Relaxed surfaces of MnTiO3 (R-3)

Miller indices refer to the conventional cell with roughly a = 5.1 Å, c = 14.3 Å. A slab's termination, or an adsorbate's site, needn't be the most stable one. Unless it was free, the lattice is the bulk crystal's, which may come from another functional.

A (0001) slab with Mn2 beyond the crystal's formula (Mn14O36Ti12), relaxed in r2SCAN:
62
Lattice="5.1169 0 0 0 8.8628 0 0 0 29.6116" pbc="T T F"
Mn 5.099 0.223 7.492
Mn 0 2.949 8.028
Mn 2.54 7.423 8.418
O 3.571 0.152 8.939
O 0.916 4.511 8.947
O 3.441 5.771 8.948
O 0.645 7.471 8.936
O 0.902 1.301 9.022
O 3.289 2.986 8.985
Ti 5.107 5.856 9.788
Ti 2.575 1.545 9.854
Ti 2.554 4.429 10.185
Ti 0.022 8.857 10.411
O 4.209 4.625 11.136
O 1.56 5.785 11.116
O 1.688 0.147 11.222
O 4.13 1.354 11.212
O 1.883 2.901 11.158
O 4.43 7.323 11.193
Mn 0.004 2.988 12.069
Mn 2.554 7.332 12.106
Mn 2.56 1.465 12.815
Mn 0 5.9 12.772
O 0.681 1.532 13.701
O 3.562 3.065 13.686
O 0.881 4.243 13.683
O 3.241 5.967 13.696
O 0.995 7.483 13.711
O 3.44 8.665 13.714
Ti 2.56 4.418 14.513
Ti 0.001 8.853 14.529
Ti 0.003 2.941 15.083
Ti 2.558 7.377 15.1
O 4.436 1.401 15.913
O 1.681 3.123 15.899
O 4.12 4.307 15.903
O 1.879 5.827 15.914
O 4.238 7.56 15.926
O 1.562 8.734 15.925
Mn 2.563 1.461 16.824
Mn 5.115 5.902 16.816
Mn 2.576 4.449 17.518
Mn 5.105 8.82 17.531
O 0.978 1.566 18.425
O 3.43 2.758 18.413
O 0.671 4.478 18.377
O 3.562 6.041 18.44
O 3.261 0.049 18.502
O 0.911 7.204 18.475
Ti 5.113 2.968 19.216
Ti 2.58 7.342 19.396
Ti 2.53 1.466 19.798
Ti 0.039 5.911 19.8
O 1.535 2.851 20.612
O 4.408 4.364 20.617
O 1.693 5.982 20.61
O 4.203 1.708 20.71
O 4.176 7.231 20.669
O 1.867 8.834 20.665
Mn 5.096 0.012 21.167
Mn 2.565 4.422 21.594
Mn 0.001 3.113 22.134

A (0001) slab with Mn2O2 beyond the crystal's formula (Mn10O26Ti8), relaxed in r2SCAN:
44
Lattice="5.1169 0 0 0 8.8628 0 0 0 26.6952" pbc="T T F"
O 4.893 1.646 7.541
Mn 0.032 0.13 8.444
Mn 5.099 2.952 8.856
Mn 2.526 7.404 9.501
O 0.586 7.482 9.739
O 0.907 4.495 9.824
O 3.45 5.735 9.807
O 3.557 0.14 9.917
O 3.276 2.975 9.903
O 0.891 1.291 10.029
Ti 5.107 5.833 10.664
Ti 2.563 1.543 10.779
Ti 2.553 4.41 11.053
Ti 0.007 0.029 11.358
O 1.574 5.837 11.945
O 4.213 4.64 12.005
O 1.885 2.925 12.071
O 4.424 7.315 12.085
O 1.685 0.118 12.174
O 4.115 1.352 12.172
Mn 0.005 3.017 12.939
Mn 2.559 7.316 13.047
Mn 5.116 5.978 13.649
Mn 2.554 1.414 13.757
O 3.56 3.079 14.523
O 0.874 4.312 14.521
O 0.674 1.506 14.623
O 3.251 5.978 14.609
O 0.985 7.456 14.749
O 3.463 8.653 14.69
Ti 2.551 4.402 15.337
Ti 0.006 0.021 15.642
Ti 5.112 2.888 15.916
Ti 2.569 7.46 16.031
O 1.667 3.139 16.666
O 4.399 1.455 16.792
O 4.118 4.29 16.777
O 4.225 7.558 16.887
O 1.651 8.799 16.871
O 1.972 5.812 16.956
Mn 0.032 5.889 17.197
Mn 2.576 1.479 17.839
Mn 2.527 4.301 18.251
O 2.783 2.785 19.154
